Relaxed structures from a DFT study of TiF4 adsorbed on bare Ir(111)

They can include metastable forms and reference structures, such as a clean host or a free molecule. Learned potentials proposed many of the starting structures, and made any amorphous part.

A slab (F4Ir64Ti), relaxed in r2SCAN+rVV10 with the first 32 atoms held:
69
Lattice="10.8437 0 0 -5.4218 9.3909 0 0 0 24" pbc="T T F"
Ir 0 1.565 5
Ir 2.711 1.565 5
Ir 5.422 1.565 5
Ir 8.133 1.565 5
Ir -1.355 3.913 5
Ir 1.355 3.913 5
Ir 4.066 3.913 5
Ir 6.777 3.913 5
Ir -2.711 6.261 5
Ir 0 6.261 5
Ir 2.711 6.261 5
Ir 5.422 6.261 5
Ir -4.066 8.608 5
Ir -1.355 8.608 5
Ir 1.355 8.608 5
Ir 4.066 8.608 5
Ir 1.355 0.783 7.213
Ir 4.066 0.783 7.213
Ir 6.777 0.783 7.213
Ir 9.488 0.783 7.213
Ir 0 3.13 7.213
Ir 2.711 3.13 7.213
Ir 5.422 3.13 7.213
Ir 8.133 3.13 7.213
Ir -1.355 5.478 7.213
Ir 1.355 5.478 7.213
Ir 4.066 5.478 7.213
Ir 6.777 5.478 7.213
Ir -2.711 7.826 7.213
Ir 0 7.826 7.213
Ir 2.711 7.826 7.213
Ir 5.422 7.826 7.213
Ir 2.718 0.002 9.393
Ir 5.427 0.021 9.42
Ir -1.349 2.345 9.386
Ir 1.363 2.344 9.385
Ir 4.074 2.345 9.392
Ir 6.778 2.348 9.419
Ir 0.011 4.693 9.386
Ir 2.709 4.702 9.367
Ir 5.423 4.682 9.418
Ir 8.131 4.692 9.396
Ir -1.35 7.042 9.378
Ir 1.365 7.042 9.386
Ir 4.082 7.033 9.407
Ir 6.763 7.026 9.424
Ir -5.415 9.384 9.389
Ir 2.717 9.387 9.389
Ir 5.42 1.544 11.608
Ir 8.171 1.538 11.554
Ir 0.008 1.56 11.559
Ir 2.694 1.553 11.559
Ir -1.322 3.912 11.553
Ir 1.364 3.909 11.555
Ir 4.019 3.911 11.599
Ir 6.861 3.901 11.585
Ir -2.678 6.273 11.553
Ir 0.004 6.261 11.559
Ir 2.692 6.258 11.551
Ir 5.432 6.267 11.617
Ir -4.056 8.609 11.563
Ir -1.352 8.597 11.559
Ir 1.367 8.597 11.564
Ir 4.075 8.611 11.562
F 5.219 1.993 13.793
F 6.879 3.905 13.773
F 5.216 5.819 13.79
Ti 4.99 3.903 13.861
F 3.842 3.906 15.189

A slab (F4Ir64Ti), relaxed in rev-vdW-DF2 with the first 32 atoms held:
69
Lattice="10.9141 0 0 -5.4571 9.4519 0 0 0 24.156" pbc="T T F"
Ir 0 1.575 5.033
Ir 2.729 1.575 5.033
Ir 5.457 1.575 5.033
Ir 8.186 1.575 5.033
Ir -1.364 3.938 5.033
Ir 1.364 3.938 5.033
Ir 4.092 3.938 5.033
Ir 6.821 3.938 5.033
Ir -2.729 6.302 5.033
Ir 0 6.302 5.033
Ir 2.729 6.302 5.033
Ir 5.457 6.302 5.033
Ir -4.092 8.664 5.033
Ir -1.364 8.664 5.033
Ir 1.364 8.664 5.033
Ir 4.092 8.664 5.033
Ir 1.364 0.788 7.26
Ir 4.092 0.788 7.26
Ir 6.821 0.788 7.26
Ir 9.55 0.788 7.26
Ir 0 3.15 7.26
Ir 2.729 3.15 7.26
Ir 5.457 3.15 7.26
Ir 8.186 3.15 7.26
Ir -1.364 5.514 7.26
Ir 1.364 5.514 7.26
Ir 4.092 5.514 7.26
Ir 6.821 5.514 7.26
Ir -2.729 7.877 7.26
Ir 0 7.877 7.26
Ir 2.729 7.877 7.26
Ir 5.457 7.877 7.26
Ir 8.188 -0.001 9.441
Ir 1.37 2.36 9.444
Ir 9.547 2.355 9.448
Ir -2.725 4.724 9.443
Ir 0.006 4.732 9.448
Ir 5.461 4.723 9.45
Ir -4.088 7.087 9.45
Ir 1.366 7.088 9.442
Ir 4.095 7.088 9.449
Ir 4.109 2.351 9.473
Ir 6.814 2.353 9.473
Ir 2.732 4.728 9.452
Ir -1.359 7.1 9.473
Ir -2.711 9.444 9.473
Ir 0.006 9.448 9.493
Ir 5.457 9.448 9.452
Ir 0 1.578 11.635
Ir 2.695 1.594 11.629
Ir 8.214 1.579 11.633
Ir -1.362 3.937 11.634
Ir 1.362 3.937 11.635
Ir 4.09 3.955 11.634
Ir 6.83 3.955 11.632
Ir -2.739 6.286 11.632
Ir 0.011 6.275 11.633
Ir 2.734 6.298 11.638
Ir 5.46 6.299 11.636
Ir -4.109 8.658 11.634
Ir 4.098 8.661 11.638
Ir 5.454 1.61 11.681
Ir -1.397 8.649 11.681
Ir 1.409 8.639 11.693
F 5.438 1.462 13.822
F -1.285 8.738 13.828
Ti 0.654 9.062 14.048
F 7.488 0.337 14.91
F 0.713 7.49 14.882

A slab (F4Ir64Ti), relaxed in vdW-DF2 with the first 32 atoms held:
69
Lattice="11.2731 0 0 -5.6365 9.7628 0 0 0 24.9504" pbc="T T F"
Ir 0 1.627 5.198
Ir 2.818 1.627 5.198
Ir 5.637 1.627 5.198
Ir 8.455 1.627 5.198
Ir -1.409 4.068 5.198
Ir 1.409 4.068 5.198
Ir 4.227 4.068 5.198
Ir 7.045 4.068 5.198
Ir -2.818 6.509 5.198
Ir 0 6.509 5.198
Ir 2.818 6.509 5.198
Ir 5.637 6.509 5.198
Ir -4.227 8.949 5.198
Ir -1.409 8.949 5.198
Ir 1.409 8.949 5.198
Ir 4.227 8.949 5.198
Ir 1.409 0.814 7.499
Ir 4.227 0.814 7.499
Ir 7.045 0.814 7.499
Ir 9.864 0.814 7.499
Ir 0 3.254 7.499
Ir 2.818 3.254 7.499
Ir 5.637 3.254 7.499
Ir 8.455 3.254 7.499
Ir -1.409 5.695 7.499
Ir 1.409 5.695 7.499
Ir 4.227 5.695 7.499
Ir 7.045 5.695 7.499
Ir -2.818 8.136 7.499
Ir 0 8.136 7.499
Ir 2.818 8.136 7.499
Ir 5.637 8.136 7.499
Ir 1.415 2.438 9.747
Ir -2.817 4.881 9.746
Ir 1.409 7.327 9.747
Ir 2.814 9.761 9.748
Ir 4.244 2.428 9.785
Ir 7.034 2.428 9.782
Ir 9.857 2.433 9.752
Ir 0.003 4.892 9.752
Ir 2.819 4.887 9.759
Ir 5.637 4.88 9.754
Ir -4.226 7.323 9.754
Ir -1.404 7.339 9.782
Ir 4.225 7.324 9.754
Ir -2.799 9.755 9.785
Ir 0.008 9.759 9.804
Ir 5.632 9.759 9.759
Ir -0.001 1.632 12.015
Ir 8.49 1.633 12.009
Ir 2.776 1.652 12.009
Ir -1.408 4.068 12.014
Ir 1.405 4.067 12.015
Ir 4.22 4.092 12.015
Ir 7.056 4.09 12.011
Ir -2.832 6.489 12.011
Ir 0.012 6.476 12.009
Ir 2.82 6.51 12.02
Ir 5.639 6.508 12.017
Ir -4.251 8.944 12.015
Ir 4.228 8.947 12.02
Ir 5.632 1.676 12.057
Ir -1.453 8.929 12.057
Ir 1.458 8.921 12.122
F 5.666 1.464 14.265
F -1.255 9.006 14.269
Ti 0.704 9.352 14.525
F 7.767 0.321 15.367
F 0.786 7.746 15.357
